Relaxed surfaces of AgMnVO4 (Pnma)

Miller indices refer to the conventional cell with roughly a = 9.8 Å, b = 6.9 Å, c = 5.5 Å. A slab's termination, or an adsorbate's site, needn't be the most stable one. Unless it was free, the lattice is the bulk crystal's, which may come from another functional.

A (110) slab with O2H added as an adsorbate (16 Ag, 1 H, 16 Mn, 66 O and 16 V atoms, net moment 1 μB), relaxed in r2SCAN+U with the first 28 atoms held:
115
Lattice="10.7269 0 0 0 11.7569 0 0 0 26.5946" pbc="T T F"
O 10.268 1.089 5.947
O 4.729 1.06 6.028
O 6.678 5.247 7.231
V 10.709 1.519 7.42
O 6.954 1.949 7.408
Ag 8.121 7.465 7.412
V 5.288 1.447 7.476
O 1.609 2.125 7.452
O 1.077 5.198 7.481
Ag 2.683 7.432 7.487
O 0.325 7.94 7.522
O 5.746 7.94 7.452
Mn 7.898 3.72 7.851
Mn 2.653 3.874 7.918
O 9.673 2.782 8.035
O 3.993 5.688 8.062
V 5.62 6.287 8.057
O 4.361 2.75 8.163
Ag 8.145 0.277 8.262
Ag 2.732 0.368 8.277
V 0.197 6.365 8.318
Mn 5.315 9.718 8.287
Mn 10.708 9.761 8.284
O 10.485 0.007 8.491
O 5.027 11.712 8.542
O 9.279 5.882 8.65
O 8.68 9.359 8.649
O 3.347 9.25 8.76
O 6.23 6.35 9.665
O 0.978 6.567 9.826
Ag 10.666 3.684 9.881
Ag 5.29 3.788 9.959
O 7.697 3.777 10.014
O 2.346 3.855 10.078
O 6.373 9.847 10.124
O 1.017 9.862 10.154
V 2.692 9.414 10.34
V 8.053 9.43 10.252
O 1.734 1.12 10.378
O 7.084 1.074 10.39
Mn 8.065 5.832 10.539
Mn 5.263 0.111 10.694
Mn 10.655 0.112 10.667
Mn 2.51 5.813 10.923
O 8.952 10.649 10.999
V 2.555 2.416 11.092
V 7.909 2.385 11.078
Ag 5.298 7.838 11.138
O 8.309 7.931 11.14
O 3.574 10.661 11.055
O 2.955 7.965 11.303
Ag 10.634 7.993 11.31
O 4.203 1.933 11.413
O 9.571 1.916 11.373
O 9.772 5.112 11.554
O 4.358 5.197 11.583
O 1.722 2.742 12.538
O 7.11 2.729 12.537
O 6.831 5.954 12.717
O 1.464 5.94 12.792
Ag 7.927 11.644 12.804
O 0.274 11.642 12.868
O 5.618 11.626 12.927
Ag 2.594 11.693 12.873
V 10.52 5.44 13.034
V 5.187 5.481 13.044
O 6.181 8.909 13.037
O 0.862 8.954 13.213
Mn 10.718 2.001 13.431
Mn 7.893 7.743 13.397
Mn 5.388 2.003 13.475
Mn 2.591 7.787 13.496
O 9.683 6.745 13.707
O 4.362 6.747 13.809
V 5.331 10.139 13.819
V 10.677 10.225 13.854
O 3.644 9.735 14.021
O 9.007 9.741 13.957
O 4.989 4.044 14.053
O 10.302 4.03 14.073
Ag 2.605 4.134 14.179
Ag 7.904 4.139 14.224
O 8.992 1.257 14.281
O 3.607 1.369 14.323
O 6.533 1.891 15.445
O 5.991 10.221 15.407
O 1.172 2.04 15.47
O 0.517 10.458 15.464
O 7.734 7.821 15.592
O 2.252 7.897 15.668
V 2.811 1.545 15.82
V 8.194 1.452 15.769
Ag 10.67 7.477 15.786
Mn 7.998 9.827 15.827
Mn 2.508 9.909 15.819
Ag 5.382 7.564 15.884
O 1.549 5.078 15.954
O 6.891 5.064 16.058
Mn 10.61 3.96 16.189
Mn 5.105 4.135 16.205
O 9.054 2.691 16.545
Ag 5.283 0.349 16.586
O 2.938 11.713 16.587
O 8.35 11.659 16.589
O 3.726 2.697 16.665
O 9.562 5.714 16.671
O 4.149 5.884 16.73
V 7.933 6.321 16.671
V 2.48 6.368 16.686
Ag 0.002 0.467 16.899
O 7.477 6.765 18.14
O 0.604 3.226 18.193
O 1.919 6.677 18.152
O 0.404 1.906 18.543
H 0.106 3.714 18.875

A (110) slab with O2H added as an adsorbate (16 Ag, 1 H, 16 Mn, 66 O and 16 V atoms, net moment 1 μB), relaxed in r2SCAN+U with the first 28 atoms held:
115
Lattice="10.7269 0 0 0 11.7569 0 0 0 26.5946" pbc="T T F"
O 10.268 1.089 5.947
O 4.729 1.06 6.028
O 6.678 5.247 7.231
V 10.709 1.519 7.42
O 6.954 1.949 7.408
Ag 8.121 7.465 7.412
V 5.288 1.447 7.476
O 1.609 2.125 7.452
O 1.077 5.198 7.481
Ag 2.683 7.432 7.487
O 0.325 7.94 7.522
O 5.746 7.94 7.452
Mn 7.898 3.72 7.851
Mn 2.653 3.874 7.918
O 9.673 2.782 8.035
O 3.993 5.688 8.062
V 5.62 6.287 8.057
O 4.361 2.75 8.163
Ag 8.145 0.277 8.262
Ag 2.732 0.368 8.277
V 0.197 6.365 8.318
Mn 5.315 9.718 8.287
Mn 10.708 9.761 8.284
O 10.485 0.007 8.491
O 5.027 11.712 8.542
O 9.279 5.882 8.65
O 8.68 9.359 8.649
O 3.347 9.25 8.76
O 6.229 6.35 9.666
O 0.977 6.568 9.826
Ag 10.668 3.684 9.881
Ag 5.288 3.791 9.96
O 7.696 3.779 10.013
O 2.346 3.859 10.078
O 6.373 9.846 10.123
O 1.017 9.862 10.153
V 2.691 9.415 10.34
V 8.052 9.429 10.251
O 1.737 1.124 10.374
O 7.079 1.077 10.393
Mn 8.066 5.833 10.535
Mn 5.258 0.115 10.696
Mn 10.655 0.116 10.665
Mn 2.509 5.817 10.926
O 8.951 10.647 10.996
V 2.553 2.419 11.092
V 7.906 2.388 11.08
Ag 5.296 7.838 11.139
O 8.307 7.931 11.141
O 3.572 10.663 11.055
O 2.952 7.967 11.306
Ag 10.634 7.994 11.316
O 4.202 1.937 11.416
O 9.567 1.919 11.371
O 9.771 5.114 11.553
O 4.359 5.202 11.588
O 1.716 2.744 12.535
O 7.11 2.736 12.54
O 6.827 5.96 12.73
O 1.46 5.942 12.794
Ag 7.915 11.638 12.792
O 0.277 11.642 12.859
O 5.608 11.623 12.931
Ag 2.594 11.697 12.875
V 10.515 5.442 13.034
O 6.173 8.91 13.041
V 5.183 5.487 13.052
O 0.855 8.958 13.222
Mn 10.717 2 13.435
Mn 7.888 7.748 13.399
Mn 5.388 2.008 13.478
Mn 2.582 7.792 13.502
O 9.678 6.747 13.705
O 4.353 6.751 13.816
V 5.326 10.139 13.826
V 10.673 10.234 13.856
O 3.64 9.734 14.033
O 9.001 9.75 13.96
O 10.293 4.031 14.074
O 4.983 4.05 14.06
Ag 2.6 4.135 14.177
Ag 7.895 4.15 14.237
O 8.993 1.24 14.269
O 3.607 1.374 14.324
O 6.543 1.88 15.435
O 5.991 10.218 15.414
O 1.173 2.057 15.455
O 0.51 10.48 15.464
O 7.742 7.828 15.601
O 2.227 7.905 15.679
V 8.202 1.449 15.757
V 2.805 1.557 15.817
Ag 10.65 7.481 15.783
Mn 7.999 9.836 15.828
Mn 2.493 9.92 15.825
O 1.531 5.076 15.95
Ag 5.38 7.577 15.887
O 6.869 5.079 16.067
Mn 10.612 3.956 16.179
Mn 5.077 4.164 16.215
O 9.067 2.704 16.514
Ag 5.274 0.358 16.579
O 2.928 11.725 16.59
O 8.354 11.663 16.588
O 3.717 2.711 16.661
O 9.555 5.7 16.666
O 4.126 5.912 16.736
V 7.932 6.325 16.676
V 2.453 6.375 16.69
Ag 0.009 0.471 16.938
O 7.488 6.772 18.146
O 0.61 3.257 18.157
O 1.887 6.67 18.157
O 0.338 1.965 18.562
H 0.176 3.804 18.841

A (110) slab with O2H added as an adsorbate (16 Ag, 1 H, 16 Mn, 66 O and 16 V atoms, net moment 1 μB), relaxed in r2SCAN+U with the first 28 atoms held:
115
Lattice="10.7269 0 0 0 11.7569 0 0 0 26.5946" pbc="T T F"
O 10.268 1.089 5.947
O 4.729 1.06 6.028
O 6.678 5.247 7.231
V 10.709 1.519 7.42
O 6.954 1.949 7.408
Ag 8.121 7.465 7.412
V 5.288 1.447 7.476
O 1.609 2.125 7.452
O 1.077 5.198 7.481
Ag 2.683 7.432 7.487
O 0.325 7.94 7.522
O 5.746 7.94 7.452
Mn 7.898 3.72 7.851
Mn 2.653 3.874 7.918
O 9.673 2.782 8.035
O 3.993 5.688 8.062
V 5.62 6.287 8.057
O 4.361 2.75 8.163
Ag 8.145 0.277 8.262
Ag 2.732 0.368 8.277
V 0.197 6.365 8.318
Mn 5.315 9.718 8.287
Mn 10.708 9.761 8.284
O 10.485 0.007 8.491
O 5.027 11.712 8.542
O 9.279 5.882 8.65
O 8.68 9.359 8.649
O 3.347 9.25 8.76
O 6.228 6.348 9.666
O 0.985 6.568 9.821
Ag 10.668 3.684 9.88
Ag 5.286 3.787 9.966
O 7.69 3.776 10.015
O 2.35 3.856 10.077
O 6.372 9.848 10.123
O 1.018 9.861 10.152
V 2.693 9.415 10.34
V 8.051 9.431 10.252
O 1.732 1.126 10.379
O 7.077 1.074 10.394
Mn 8.062 5.831 10.537
Mn 5.259 0.112 10.699
Mn 10.654 0.114 10.664
Mn 2.514 5.813 10.925
O 8.951 10.648 10.999
V 2.554 2.419 11.097
V 7.899 2.385 11.083
Ag 5.299 7.833 11.142
O 8.304 7.93 11.137
O 3.571 10.665 11.057
O 2.958 7.966 11.303
Ag 10.631 7.987 11.303
O 4.2 1.929 11.421
O 9.563 1.919 11.372
O 9.775 5.125 11.532
O 4.36 5.193 11.593
O 1.724 2.745 12.545
O 7.101 2.727 12.543
O 6.831 5.948 12.724
O 1.469 5.94 12.787
Ag 7.924 11.648 12.806
O 0.28 11.647 12.85
O 5.613 11.628 12.944
Ag 2.604 11.708 12.881
V 10.521 5.44 13.018
O 6.187 8.913 13.031
V 5.187 5.48 13.056
O 0.865 8.96 13.192
Mn 10.703 2.011 13.41
Mn 7.892 7.731 13.391
Mn 5.378 2.004 13.5
Mn 2.589 7.785 13.495
O 9.686 6.743 13.699
O 4.368 6.751 13.814
V 5.34 10.136 13.826
V 10.681 10.229 13.832
O 10.303 4.025 14.036
O 3.654 9.743 14.024
O 9.012 9.746 13.95
O 4.982 4.047 14.071
Ag 2.582 4.142 14.21
Ag 7.907 4.12 14.246
O 9.008 1.255 14.283
O 3.574 1.397 14.349
O 6.527 1.811 15.433
O 6.004 10.196 15.42
O 0.533 10.468 15.439
O 1.151 2.062 15.554
O 7.744 7.807 15.58
O 2.248 7.918 15.647
V 8.192 1.415 15.77
Ag 10.683 7.437 15.788
Mn 8.01 9.805 15.818
Mn 2.516 9.92 15.819
V 2.798 1.568 15.858
Ag 5.384 7.621 15.911
O 1.59 5.104 16.013
O 6.881 5.051 16.061
Mn 10.616 3.949 16.202
Mn 5.068 4.187 16.224
Ag 5.254 0.328 16.582
O 8.988 2.654 16.574
O 8.416 11.609 16.589
O 2.929 11.724 16.612
O 3.722 2.717 16.694
O 9.55 5.695 16.67
V 7.928 6.31 16.667
V 2.499 6.418 16.707
O 4.175 5.948 16.765
Ag 10.713 0.364 16.903
O 7.474 6.766 18.133
O 1.935 6.777 18.161
O 0.323 2.942 18.464
O 0.326 1.593 18.656
H 10.457 3.282 19.159

A (110) slab with O2H added as an adsorbate (16 Ag, 1 H, 16 Mn, 66 O and 16 V atoms, net moment 1 μB), relaxed in r2SCAN+U with the first 28 atoms held:
115
Lattice="10.7269 0 0 0 11.7569 0 0 0 26.5946" pbc="T T F"
O 10.268 1.089 5.947
O 4.729 1.06 6.028
O 6.678 5.247 7.231
V 10.709 1.519 7.42
O 6.954 1.949 7.408
Ag 8.121 7.465 7.412
V 5.288 1.447 7.476
O 1.609 2.125 7.452
O 1.077 5.198 7.481
Ag 2.683 7.432 7.487
O 0.325 7.94 7.522
O 5.746 7.94 7.452
Mn 7.898 3.72 7.851
Mn 2.653 3.874 7.918
O 9.673 2.782 8.035
O 3.993 5.688 8.062
V 5.62 6.287 8.057
O 4.361 2.75 8.163
Ag 8.145 0.277 8.262
Ag 2.732 0.368 8.277
V 0.197 6.365 8.318
Mn 5.315 9.718 8.287
Mn 10.708 9.761 8.284
O 10.485 0.007 8.491
O 5.027 11.712 8.542
O 9.279 5.882 8.65
O 8.68 9.359 8.649
O 3.347 9.25 8.76
O 6.231 6.351 9.665
O 0.976 6.568 9.827
Ag 10.665 3.685 9.882
Ag 5.29 3.791 9.958
O 7.698 3.781 10.011
O 2.345 3.858 10.076
O 6.373 9.846 10.124
O 1.017 9.862 10.154
V 2.691 9.415 10.339
V 8.053 9.43 10.252
O 1.733 1.122 10.375
O 7.08 1.077 10.39
Mn 8.066 5.834 10.539
Mn 5.26 0.114 10.694
Mn 10.653 0.116 10.669
Mn 2.506 5.816 10.926
O 8.952 10.648 10.998
V 2.551 2.419 11.089
V 7.907 2.387 11.075
Ag 5.296 7.841 11.139
O 8.308 7.932 11.141
O 3.573 10.663 11.053
O 2.952 7.968 11.306
Ag 10.635 7.995 11.317
O 4.201 1.939 11.412
O 9.566 1.918 11.369
O 9.77 5.111 11.561
O 4.358 5.206 11.581
O 1.712 2.748 12.53
O 7.107 2.737 12.533
O 6.826 5.963 12.724
O 1.459 5.945 12.796
Ag 7.918 11.642 12.797
O 0.273 11.643 12.869
O 5.611 11.625 12.926
Ag 2.59 11.692 12.871
V 10.516 5.445 13.04
V 5.182 5.49 13.044
O 6.173 8.912 13.044
O 0.853 8.957 13.225
Mn 10.724 1.998 13.449
Mn 7.888 7.752 13.4
Mn 5.386 2.009 13.464
Mn 2.582 7.794 13.504
O 9.678 6.751 13.707
O 4.353 6.752 13.811
V 5.323 10.143 13.824
V 10.67 10.232 13.863
O 4.983 4.05 14.048
O 3.637 9.735 14.031
O 8.998 9.75 13.963
O 10.295 4.037 14.088
Ag 2.607 4.133 14.169
Ag 7.895 4.152 14.221
O 8.98 1.26 14.269
O 3.614 1.366 14.313
O 6.54 1.914 15.444
O 1.175 2.043 15.428
O 5.984 10.231 15.411
O 0.505 10.47 15.471
O 7.73 7.833 15.6
O 2.237 7.901 15.688
V 2.806 1.55 15.802
V 8.196 1.464 15.76
Ag 10.654 7.497 15.793
Mn 7.989 9.843 15.828
Mn 2.492 9.919 15.827
O 1.521 5.075 15.932
Ag 5.375 7.559 15.883
O 6.878 5.079 16.058
Mn 10.602 3.968 16.175
Mn 5.101 4.136 16.203
O 9.075 2.709 16.52
Ag 5.276 0.372 16.581
O 3.712 2.708 16.647
O 2.934 11.724 16.581
O 8.337 11.674 16.58
O 9.558 5.719 16.666
O 4.122 5.877 16.717
V 7.928 6.331 16.673
V 2.456 6.358 16.683
Ag 0.008 0.481 16.954
O 0.686 3.277 18.079
O 7.476 6.773 18.143
O 1.897 6.629 18.157
O 0.34 2.022 18.553
H 0.37 3.881 18.777

A (110) slab (16 Ag, 16 Mn, 64 O and 16 V atoms), relaxed in r2SCAN+U with the first 28 atoms held:
112
Lattice="10.7269 0 0 0 11.7569 0 0 0 26.5946" pbc="T T F"
O 10.268 1.089 5.947
O 4.729 1.06 6.028
O 6.678 5.247 7.231
V 10.709 1.519 7.42
O 6.954 1.949 7.408
Ag 8.121 7.465 7.412
V 5.288 1.447 7.476
O 1.609 2.125 7.452
O 1.077 5.198 7.481
Ag 2.683 7.432 7.487
O 0.325 7.94 7.522
O 5.746 7.94 7.452
Mn 7.898 3.72 7.851
Mn 2.653 3.874 7.918
O 9.673 2.782 8.035
O 3.993 5.688 8.062
V 5.62 6.287 8.057
O 4.361 2.75 8.163
Ag 8.145 0.277 8.262
Ag 2.732 0.368 8.277
V 0.197 6.365 8.318
Mn 5.315 9.718 8.287
Mn 10.708 9.761 8.284
O 10.485 0.007 8.491
O 5.027 11.712 8.542
O 9.279 5.882 8.65
O 8.68 9.359 8.649
O 3.347 9.25 8.76
O 6.229 6.351 9.665
O 0.993 6.557 9.82
Ag 10.675 3.711 9.851
Ag 5.268 3.798 9.954
O 7.675 3.78 10.011
O 2.354 3.853 10.091
O 6.37 9.848 10.124
O 1.019 9.857 10.146
V 2.697 9.416 10.343
V 8.05 9.435 10.252
O 1.731 1.129 10.369
O 7.04 1.077 10.371
Mn 10.678 0.07 10.65
Mn 8.059 5.829 10.561
Mn 5.238 0.109 10.707
Mn 2.537 5.817 10.921
O 8.94 10.658 11.003
V 2.545 2.413 11.105
V 7.867 2.379 11.057
O 8.313 7.934 11.137
O 3.555 10.67 11.075
Ag 5.318 7.842 11.158
O 9.544 1.9 11.316
O 2.978 7.96 11.289
Ag 10.629 7.965 11.28
O 4.184 1.923 11.456
O 9.793 5.1 11.548
O 4.375 5.179 11.6
O 7.098 2.71 12.531
O 1.695 2.717 12.552
O 6.866 5.945 12.7
O 1.498 5.929 12.785
Ag 7.938 11.639 12.841
O 0.307 11.652 12.841
Ag 2.641 0.015 12.96
V 10.557 5.43 13.025
O 6.23 8.945 13.032
O 5.621 11.666 12.966
V 5.218 5.482 13.051
O 0.9 8.943 13.124
Mn 10.571 2.045 13.186
Mn 7.928 7.738 13.39
Mn 5.357 2.02 13.526
Mn 2.624 7.787 13.486
O 9.72 6.73 13.703
O 4.415 6.77 13.79
V 0.021 10.21 13.81
V 5.365 10.155 13.83
O 10.362 4.002 14.047
O 3.681 9.76 14.006
O 9.073 9.757 13.96
O 5.022 4.067 14.086
Ag 2.613 4.056 14.236
Ag 7.959 4.134 14.195
O 9.037 1.296 14.291
O 3.541 1.504 14.463
O 6.014 10.215 15.425
O 0.656 10.39 15.398
O 6.594 1.967 15.456
O 7.787 7.833 15.565
O 2.36 7.908 15.637
V 8.235 1.481 15.792
Ag 0.062 7.473 15.78
Mn 8.034 9.829 15.807
Ag 5.455 7.582 15.904
Mn 2.631 9.909 15.86
O 1.671 5.106 16
O 7.002 5.065 16.039
V 2.946 1.572 16.077
O 1.318 2.169 16.09
Mn 10.686 3.978 16.212
Mn 5.232 4.127 16.249
O 9.115 2.641 16.64
O 9.656 5.742 16.64
V 8.025 6.339 16.649
O 8.352 11.657 16.578
Ag 5.451 0.358 16.669
Ag 10.715 0.445 16.659
O 4.277 5.885 16.73
V 2.614 6.398 16.689
O 3.09 11.678 16.688
O 4.007 2.617 16.887
O 2.082 6.77 18.148
O 7.567 6.786 18.114
